Relaxed point defects in Sn2MgS3 (Pnma)

Each is one defect in a periodic cell, named by the atoms that it adds and removes. Nearby atoms may have rearranged, and its site needn't be the most stable one. Unless it was free, the lattice is the bulk crystal's, which may come from another functional.

In in place of one Sn atom (InMg12S36Sn23, charge -1), relaxed in r2SCAN+rVV10:
72
Lattice="11.7101 0 0 0 11.7329 0 0 0 13.0998" pbc="T T T"
Sn 9.963 0.986 0.392
Sn 9.967 4.898 0.392
Sn 9.965 8.806 0.389
S 4.464 0.988 0.786
S 4.457 4.905 0.782
S 4.451 8.798 0.775
S 0.753 0.978 1.295
S 0.766 4.881 1.293
S 0.763 8.808 1.292
Sn 5.66 6.855 2.048
Sn 5.655 2.948 2.059
Sn 5.653 10.755 2.053
Mg 2.812 0.983 2.615
Mg 2.809 4.906 2.62
Mg 2.807 8.792 2.617
S 9.518 2.916 2.783
S 9.504 6.84 2.758
S 9.514 10.764 2.781
S 3.616 10.75 3.749
S 3.615 2.948 3.755
S 3.624 6.85 3.786
Mg 8.672 4.878 3.922
Mg 8.673 8.803 3.924
Mg 8.669 0.975 3.981
Sn 11.568 2.941 4.515
Sn 11.549 6.837 4.498
Sn 11.566 10.739 4.51
S 6.582 0.981 5.211
S 6.605 4.901 5.207
S 6.61 8.796 5.214
S 10.382 0.972 5.764
S 10.327 4.896 5.753
S 10.333 8.781 5.751
In 3.818 0.975 6.2
Sn 4.147 4.85 6.216
Sn 4.156 8.837 6.227
Sn 7.502 2.89 6.873
Sn 7.601 6.848 6.926
Sn 7.508 10.814 6.874
S 1.332 2.981 7.383
S 1.431 6.85 7.35
S 1.338 10.724 7.378
S 5.101 6.839 7.837
S 5.14 3.071 7.988
S 5.156 10.601 8.012
Sn 0.139 0.982 8.608
Sn 0.167 4.949 8.624
Sn 0.17 8.759 8.62
Mg 3.034 2.937 9.165
Mg 3.079 6.849 9.2
Mg 3.037 10.765 9.162
S 8.099 0.974 9.279
S 8.134 4.91 9.298
S 8.146 8.758 9.295
S 2.198 0.984 10.326
Mg 8.9 2.932 10.449
S 2.21 4.901 10.358
S 2.214 8.801 10.356
Mg 8.902 10.745 10.442
Mg 8.961 6.832 10.483
Sn 6.03 0.968 10.959
Sn 6.074 4.919 10.99
Sn 6.076 8.747 10.972
S 10.935 2.932 11.799
S 10.933 10.758 11.799
S 10.963 6.845 11.853
S 7.22 2.925 12.243
S 7.217 10.738 12.232
S 7.311 6.832 12.312
Sn 1.728 2.929 12.718
Sn 1.766 6.838 12.724
Sn 1.727 10.746 12.715

In in place of one Sn atom (InMg12S36Sn23, charge +1), relaxed in r2SCAN+rVV10:
72
Lattice="11.7101 0 0 0 11.7329 0 0 0 13.0998" pbc="T T T"
Sn 10.003 0.987 0.349
Sn 10 4.901 0.396
Sn 9.998 8.794 0.396
S 4.473 0.973 0.784
S 4.441 8.845 0.946
S 4.431 4.821 0.966
S 0.777 0.985 1.275
S 0.807 4.904 1.259
S 0.805 8.796 1.273
Sn 5.775 2.877 2.008
Sn 5.794 10.792 1.972
Sn 5.618 6.838 2.202
Mg 2.8 0.961 2.579
S 9.576 3.003 2.711
S 9.566 10.691 2.704
Mg 2.73 4.792 2.766
S 9.47 6.84 2.768
Mg 2.75 8.887 2.751
Mg 8.855 0.982 3.793
S 3.522 6.84 3.837
S 3.677 2.77 3.94
Mg 8.622 4.882 3.913
Mg 8.638 8.804 3.915
S 3.701 10.893 3.931
Sn 11.593 3.054 4.502
Sn 11.599 10.646 4.459
Sn 11.462 6.83 4.562
S 6.881 0.97 5.177
S 6.571 4.884 5.253
S 6.595 8.799 5.26
S 10.492 0.971 5.619
In 4.458 0.957 5.768
S 10.218 4.875 5.795
S 10.257 8.816 5.777
Sn 4.056 4.918 6.171
Sn 4.073 8.763 6.174
Sn 7.577 2.968 6.95
Sn 7.563 6.839 6.938
Sn 7.613 10.721 6.949
S 1.3 2.952 7.303
S 1.385 10.794 7.262
S 1.332 6.861 7.366
S 4.957 2.743 7.609
S 4.996 10.916 7.611
S 5.053 6.83 7.858
Sn 0.091 0.97 8.512
Sn 0.132 4.896 8.636
Sn 0.169 8.864 8.594
Mg 2.991 2.884 9.083
Mg 3.03 10.836 9.086
Mg 3.005 6.855 9.187
S 8.042 0.967 9.35
S 7.974 4.873 9.362
S 8.002 8.785 9.355
S 2.121 0.986 10.294
S 2.228 4.85 10.291
S 2.243 8.872 10.279
Mg 8.872 2.931 10.498
Mg 8.868 6.826 10.512
Mg 8.884 10.737 10.49
Sn 5.989 0.965 11.061
Sn 5.973 4.885 11.145
Sn 5.988 8.766 11.125
S 10.935 2.938 11.79
S 10.975 6.851 11.764
S 10.931 10.752 11.804
S 7.209 10.751 12.345
S 7.209 2.903 12.354
S 7.221 6.827 12.373
Sn 1.747 2.941 12.646
Sn 1.74 10.752 12.648
Sn 1.745 6.85 12.722

In in place of one Sn atom (InMg12S36Sn23, atomic moments summing to 0.7 μB), relaxed in r2SCAN+rVV10:
72
Lattice="11.7101 0 0 0 11.7329 0 0 0 13.0998" pbc="T T T"
Sn 9.975 0.988 0.378
Sn 9.982 4.898 0.382
Sn 9.978 8.805 0.38
S 4.475 0.975 0.807
S 4.446 4.866 0.836
S 4.452 8.81 0.831
S 0.765 0.984 1.294
S 0.774 4.896 1.275
S 0.771 8.799 1.285
Sn 5.685 2.922 2.069
Sn 5.648 6.838 2.085
Sn 5.689 10.759 2.062
Mg 2.803 0.972 2.617
S 9.514 2.949 2.749
Mg 2.779 4.859 2.665
Mg 2.786 8.819 2.658
S 9.505 10.745 2.742
S 9.494 6.84 2.758
S 3.632 2.895 3.83
S 3.595 6.84 3.797
S 3.639 10.781 3.824
Mg 8.705 0.982 3.906
Mg 8.64 4.89 3.912
Mg 8.652 8.797 3.91
Sn 11.549 2.979 4.494
Sn 11.519 6.836 4.523
Sn 11.552 10.723 4.46
S 6.661 0.969 5.206
S 6.589 4.886 5.235
S 6.605 8.795 5.235
S 10.389 0.975 5.709
S 10.304 8.804 5.749
S 10.276 4.892 5.765
In 4.136 0.943 6.095
Sn 4.097 4.869 6.168
Sn 4.114 8.788 6.173
Sn 7.55 2.915 6.898
Sn 7.571 6.839 6.943
Sn 7.573 10.769 6.895
S 1.369 2.957 7.329
S 1.436 10.791 7.298
S 1.348 6.867 7.36
S 5.049 2.885 7.794
S 5.078 10.764 7.801
S 5.07 6.826 7.854
Sn 0.159 0.979 8.537
Sn 0.151 4.897 8.612
Sn 0.177 8.861 8.58
Mg 3.029 2.929 9.157
Mg 3.023 6.859 9.178
Mg 3.059 10.792 9.163
S 8.076 0.966 9.3
S 8.055 4.882 9.314
S 8.078 8.772 9.312
S 2.177 0.99 10.326
S 2.204 4.89 10.327
S 2.212 8.835 10.321
Mg 8.898 2.925 10.461
Mg 8.896 6.824 10.486
Mg 8.911 10.741 10.451
Sn 6.036 0.957 11.036
Sn 6.034 8.779 11.047
Sn 6.022 4.873 11.057
S 10.939 2.935 11.796
S 10.951 6.851 11.791
S 10.938 10.76 11.809
S 7.242 2.912 12.297
S 7.236 6.825 12.315
S 7.253 10.738 12.291
Sn 1.732 2.93 12.691
Sn 1.738 6.843 12.716
Sn 1.731 10.752 12.696
